Relaxed structures from a DFT study of the etch step HBr(g) → Br (on 1 Cu) + H (on 1 O) (HBr splitting its H-Br bond, starting over Cu and O) on bare Cu2O(111)

They can include metastable forms, forms that only their symmetry keeps from distorting, and reference structures, such as a clean host or a free molecule. Many lattices were held, and may come from another functional. Learned potentials proposed many of the starting structures, and made any amorphous part.

A slab (64 Cu and 32 O atoms), relaxed in r2SCAN+rVV10 with the first 48 atoms held:
96
Lattice="11.9648 0 0 -5.9824 10.3618 0 0 0 25" pbc="T T F"
O 3.5 1.739 6
O 9.482 1.739 6
O 0.509 6.92 6
O 6.491 6.92 6
Cu -1.04 2.603 6.627
Cu 4.942 2.603 6.627
Cu -4.031 7.784 6.627
Cu 1.951 7.784 6.627
Cu 3.378 0.077 6.687
Cu 9.361 0.077 6.687
Cu 2.124 2.662 6.716
Cu 8.107 2.662 6.716
Cu 0.387 5.258 6.687
Cu 6.369 5.258 6.687
Cu -0.867 7.843 6.716
Cu 5.116 7.843 6.716
O 0.505 3.472 7.111
O 6.487 3.472 7.111
O -2.486 8.653 7.111
O 3.496 8.653 7.111
Cu -2.011 4.684 7.224
Cu 3.971 4.684 7.224
Cu -5.002 9.865 7.224
Cu 0.98 9.865 7.224
O -0.15 0.395 8.472
O 5.833 0.395 8.472
O -3.141 5.576 8.472
O 2.841 5.576 8.472
Cu 0.05 3.676 8.914
Cu 6.032 3.676 8.914
Cu -2.941 8.857 8.914
Cu 3.041 8.857 8.914
Cu 1.334 1.229 9.211
Cu 4.325 1.218 9.158
Cu 7.316 1.229 9.211
Cu 10.307 1.218 9.158
Cu -1.658 6.41 9.211
Cu 1.334 6.399 9.158
Cu 4.325 6.41 9.211
Cu 7.316 6.399 9.158
Cu 2.772 3.872 9.252
Cu 8.754 3.872 9.252
Cu -0.219 9.053 9.252
Cu 5.763 9.053 9.252
O 2.842 2.11 9.836
O 8.824 2.11 9.836
O -0.149 7.291 9.836
O 5.833 7.291 9.836
O -0.261 3.754 10.739
O 5.724 3.758 10.739
O -3.228 8.944 10.741
O 2.755 8.94 10.741
Cu 1.256 4.69 11.287
Cu 7.241 4.691 11.288
Cu -4.727 9.893 11.295
Cu 1.259 9.893 11.298
Cu -0.244 2.029 11.435
Cu 5.738 2.033 11.434
Cu -1.743 4.64 11.396
Cu 4.24 4.641 11.396
Cu -3.21 7.218 11.435
Cu 2.776 7.213 11.435
Cu -1.723 9.809 11.39
Cu 4.258 9.807 11.393
Cu 2.735 1.817 11.664
Cu 8.708 1.826 11.665
Cu -0.137 7.007 11.668
Cu 5.847 7.011 11.669
O 5.731 0.31 12.108
O 11.711 0.307 12.113
O 2.759 5.488 12.102
O 8.743 5.493 12.102
Cu 2.458 4.101 13.375
Cu 8.432 4.117 13.383
Cu 0.095 9.304 13.391
Cu 6.093 9.3 13.391
O 2.636 1.314 13.465
O 8.601 1.332 13.468
O -0.085 6.503 13.469
O 5.896 6.508 13.471
Cu 1.112 2.221 13.94
Cu 4.124 2.313 13.903
Cu 10.103 2.318 13.891
Cu -0.111 4.698 13.869
Cu 5.862 4.707 13.881
Cu 1.436 7.417 13.944
Cu -1.575 7.499 13.898
Cu 4.403 7.508 13.884
Cu -3.317 9.875 13.882
Cu 2.644 9.89 13.87
Cu 7.081 2.241 13.953
Cu 7.422 7.41 13.956
O -0.358 3.05 14.559
O 5.613 3.064 14.582
O -3.071 8.232 14.581
O 2.906 8.246 14.561

A slab (1 Br, 64 Cu, 1 H and 32 O atoms), relaxed in r2SCAN+rVV10 with the first 48 atoms held:
98
Lattice="11.9648 0 0 -5.9824 10.3618 0 0 0 25" pbc="T T F"
O 3.5 1.739 6
O 9.482 1.739 6
O 0.509 6.92 6
O 6.491 6.92 6
Cu -1.04 2.603 6.627
Cu 4.942 2.603 6.627
Cu -4.031 7.784 6.627
Cu 1.951 7.784 6.627
Cu 3.378 0.077 6.687
Cu 9.361 0.077 6.687
Cu 2.124 2.662 6.716
Cu 8.107 2.662 6.716
Cu 0.387 5.258 6.687
Cu 6.369 5.258 6.687
Cu -0.867 7.843 6.716
Cu 5.116 7.843 6.716
O 0.505 3.472 7.111
O 6.487 3.472 7.111
O -2.486 8.653 7.111
O 3.496 8.653 7.111
Cu -2.011 4.684 7.224
Cu 3.971 4.684 7.224
Cu -5.002 9.865 7.224
Cu 0.98 9.865 7.224
O -0.15 0.395 8.472
O 5.833 0.395 8.472
O -3.141 5.576 8.472
O 2.841 5.576 8.472
Cu 0.05 3.676 8.914
Cu 6.032 3.676 8.914
Cu -2.941 8.857 8.914
Cu 3.041 8.857 8.914
Cu 1.334 1.229 9.211
Cu 4.325 1.218 9.158
Cu 7.316 1.229 9.211
Cu 10.307 1.218 9.158
Cu -1.658 6.41 9.211
Cu 1.334 6.399 9.158
Cu 4.325 6.41 9.211
Cu 7.316 6.399 9.158
Cu 2.772 3.872 9.252
Cu 8.754 3.872 9.252
Cu -0.219 9.053 9.252
Cu 5.763 9.053 9.252
O 2.842 2.11 9.836
O 8.824 2.11 9.836
O -0.149 7.291 9.836
O 5.833 7.291 9.836
O -0.251 3.768 10.744
O 5.763 3.794 10.741
O -3.248 9.015 10.746
O 2.708 8.957 10.732
Cu -1.734 4.722 11.306
Cu 1.29 4.663 11.281
Cu 1.227 9.937 11.28
Cu -0.263 2.047 11.431
Cu 7.243 4.727 11.378
Cu 2.764 7.241 11.445
Cu 4.221 9.771 11.426
Cu -1.774 9.887 11.44
Cu 5.748 2.081 11.459
Cu 4.275 4.644 11.463
Cu -3.216 7.308 11.465
Cu -4.743 9.841 11.478
Cu 8.742 1.809 11.669
Cu 2.739 2.081 11.669
Cu -0.248 6.993 11.659
Cu 5.772 7.155 11.662
O 11.666 0.319 12.102
O 5.706 0.354 12.119
O 2.758 5.506 12.085
O -3.207 5.574 12.072
Cu 8.924 4.205 13.373
Cu 0.119 9.352 13.372
O 8.636 1.31 13.474
O 2.675 2.048 13.516
O -0.39 6.491 13.458
O 5.793 7.038 13.491
Cu 2.692 0.2 13.673
Cu 2.027 4.755 13.669
Cu 5.899 5.215 13.742
Cu -4.658 8.096 13.667
Cu 7.252 2.489 13.816
Cu 4.296 2.902 13.757
Cu 11.929 0.012 13.917
Cu -1.674 7.715 13.874
Cu 4.121 7.709 13.875
Cu 2.524 9.886 13.939
Cu 1.148 7.338 14.025
Cu 10.087 2.255 14.105
Cu 1.042 2.615 14.142
Cu -0.468 4.755 14.07
O 5.886 3.521 14.351
O -3.046 8.824 14.439
O 2.569 8.224 14.642
O -0.521 3.144 14.873
H -3.245 8.905 15.388
Br -5.645 9.942 16.074

A slab (1 Br, 64 Cu, 1 H and 32 O atoms), relaxed in r2SCAN+rVV10 with the first 48 atoms held:
98
Lattice="11.9648 0 0 -5.9824 10.3618 0 0 0 25" pbc="T T F"
O 3.5 1.739 6
O 9.482 1.739 6
O 0.509 6.92 6
O 6.491 6.92 6
Cu -1.04 2.603 6.627
Cu 4.942 2.603 6.627
Cu -4.031 7.784 6.627
Cu 1.951 7.784 6.627
Cu 3.378 0.077 6.687
Cu 9.361 0.077 6.687
Cu 2.124 2.662 6.716
Cu 8.107 2.662 6.716
Cu 0.387 5.258 6.687
Cu 6.369 5.258 6.687
Cu -0.867 7.843 6.716
Cu 5.116 7.843 6.716
O 0.505 3.472 7.111
O 6.487 3.472 7.111
O -2.486 8.653 7.111
O 3.496 8.653 7.111
Cu -2.011 4.684 7.224
Cu 3.971 4.684 7.224
Cu -5.002 9.865 7.224
Cu 0.98 9.865 7.224
O -0.15 0.395 8.472
O 5.833 0.395 8.472
O -3.141 5.576 8.472
O 2.841 5.576 8.472
Cu 0.05 3.676 8.914
Cu 6.032 3.676 8.914
Cu -2.941 8.857 8.914
Cu 3.041 8.857 8.914
Cu 1.334 1.229 9.211
Cu 4.325 1.218 9.158
Cu 7.316 1.229 9.211
Cu 10.307 1.218 9.158
Cu -1.658 6.41 9.211
Cu 1.334 6.399 9.158
Cu 4.325 6.41 9.211
Cu 7.316 6.399 9.158
Cu 2.772 3.872 9.252
Cu 8.754 3.872 9.252
Cu -0.219 9.053 9.252
Cu 5.763 9.053 9.252
O 2.842 2.11 9.836
O 8.824 2.11 9.836
O -0.149 7.291 9.836
O 5.833 7.291 9.836
O -0.253 3.779 10.742
O 5.761 3.792 10.74
O -3.252 9.009 10.747
O 2.706 8.954 10.731
Cu -1.738 4.729 11.308
Cu 1.29 4.667 11.28
Cu 1.228 9.941 11.274
Cu -0.265 2.057 11.426
Cu 7.24 4.723 11.381
Cu 2.757 7.239 11.447
Cu 4.217 9.781 11.409
Cu -1.778 9.884 11.438
Cu 5.746 2.078 11.458
Cu 4.275 4.645 11.462
Cu -3.223 7.304 11.469
Cu -4.746 9.842 11.474
Cu 8.741 1.809 11.671
Cu 2.73 2.078 11.668
Cu -0.252 6.994 11.661
Cu 5.768 7.155 11.663
O 11.663 0.327 12.089
O 5.703 0.35 12.116
O 2.757 5.503 12.09
O -3.214 5.571 12.082
Cu 0.115 9.332 13.349
Cu 8.921 4.19 13.37
O 8.629 1.306 13.477
O 2.657 2.042 13.515
O -0.403 6.479 13.458
O 5.782 7.037 13.492
Cu 2.673 0.192 13.663
Cu 2.015 4.748 13.67
Cu 5.881 5.214 13.744
Cu -4.674 8.104 13.674
Cu 7.24 2.483 13.812
Cu 4.276 2.898 13.759
Cu 11.912 0.017 13.904
Cu -1.686 7.707 13.87
Cu 4.108 7.702 13.875
Cu 2.514 9.879 13.935
Cu 1.136 7.325 14.025
Cu 10.078 2.246 14.119
Cu -0.478 4.744 14.076
Cu 1.027 2.607 14.15
O 5.871 3.516 14.342
O -3.054 8.821 14.439
O 2.554 8.217 14.639
O -0.533 3.139 14.891
H -3.242 8.903 15.39
Br -5.694 9.919 16.062

A slab (1 Br, 64 Cu, 1 H and 32 O atoms), relaxed in r2SCAN+rVV10 with the first 48 atoms held:
98
Lattice="11.9648 0 0 -5.9824 10.3618 0 0 0 25" pbc="T T F"
O 3.5 1.739 6
O 9.482 1.739 6
O 0.509 6.92 6
O 6.491 6.92 6
Cu -1.04 2.603 6.627
Cu 4.942 2.603 6.627
Cu -4.031 7.784 6.627
Cu 1.951 7.784 6.627
Cu 3.378 0.077 6.687
Cu 9.361 0.077 6.687
Cu 2.124 2.662 6.716
Cu 8.107 2.662 6.716
Cu 0.387 5.258 6.687
Cu 6.369 5.258 6.687
Cu -0.867 7.843 6.716
Cu 5.116 7.843 6.716
O 0.505 3.472 7.111
O 6.487 3.472 7.111
O -2.486 8.653 7.111
O 3.496 8.653 7.111
Cu -2.011 4.684 7.224
Cu 3.971 4.684 7.224
Cu -5.002 9.865 7.224
Cu 0.98 9.865 7.224
O -0.15 0.395 8.472
O 5.833 0.395 8.472
O -3.141 5.576 8.472
O 2.841 5.576 8.472
Cu 0.05 3.676 8.914
Cu 6.032 3.676 8.914
Cu -2.941 8.857 8.914
Cu 3.041 8.857 8.914
Cu 1.334 1.229 9.211
Cu 4.325 1.218 9.158
Cu 7.316 1.229 9.211
Cu 10.307 1.218 9.158
Cu -1.658 6.41 9.211
Cu 1.334 6.399 9.158
Cu 4.325 6.41 9.211
Cu 7.316 6.399 9.158
Cu 2.772 3.872 9.252
Cu 8.754 3.872 9.252
Cu -0.219 9.053 9.252
Cu 5.763 9.053 9.252
O 2.842 2.11 9.836
O 8.824 2.11 9.836
O -0.149 7.291 9.836
O 5.833 7.291 9.836
O -0.242 3.753 10.743
O 5.704 3.801 10.736
O -3.218 8.975 10.74
O 2.747 8.973 10.747
Cu -1.754 4.675 11.289
Cu 1.263 4.702 11.283
Cu -1.716 9.935 11.277
Cu -0.218 2.033 11.439
Cu 4.237 4.707 11.437
Cu 7.212 4.655 11.427
Cu -4.711 9.801 11.449
Cu 1.284 9.874 11.421
Cu 5.752 2.086 11.451
Cu -3.212 7.259 11.454
Cu 2.747 7.265 11.462
Cu 4.254 9.787 11.483
Cu 2.784 1.854 11.67
Cu 8.785 1.984 11.673
Cu -0.246 6.959 11.653
Cu 5.819 7.167 11.662
O 11.75 0.309 12.122
O 5.776 0.355 12.1
O 2.72 5.549 12.117
O 8.734 5.514 12.065
Cu 2.374 4.24 13.442
O -0.262 6.392 13.439
Cu -0.558 9.344 13.355
O 2.817 1.447 13.492
O 8.721 1.794 13.515
O 5.777 7.071 13.489
Cu 9.214 4.459 13.566
Cu 4.189 8.031 13.632
Cu 5.707 5.252 13.739
Cu 2.718 10.311 13.69
Cu 4.232 2.603 13.793
Cu 7.195 2.803 13.769
Cu 1.078 7.543 13.904
Cu 7.408 7.814 13.89
Cu -2.99 10.027 13.938
Cu 5.497 10.312 13.928
Cu -1.691 7.398 14.013
Cu 1.298 2.258 14.136
Cu -0.186 4.653 14.054
Cu 10.32 2.435 14.163
O 5.657 3.558 14.335
O 2.519 8.567 14.456
O -3.027 8.379 14.665
O -0.118 3.059 14.894
H 2.713 8.657 15.405
Br 5.076 9.86 16.074
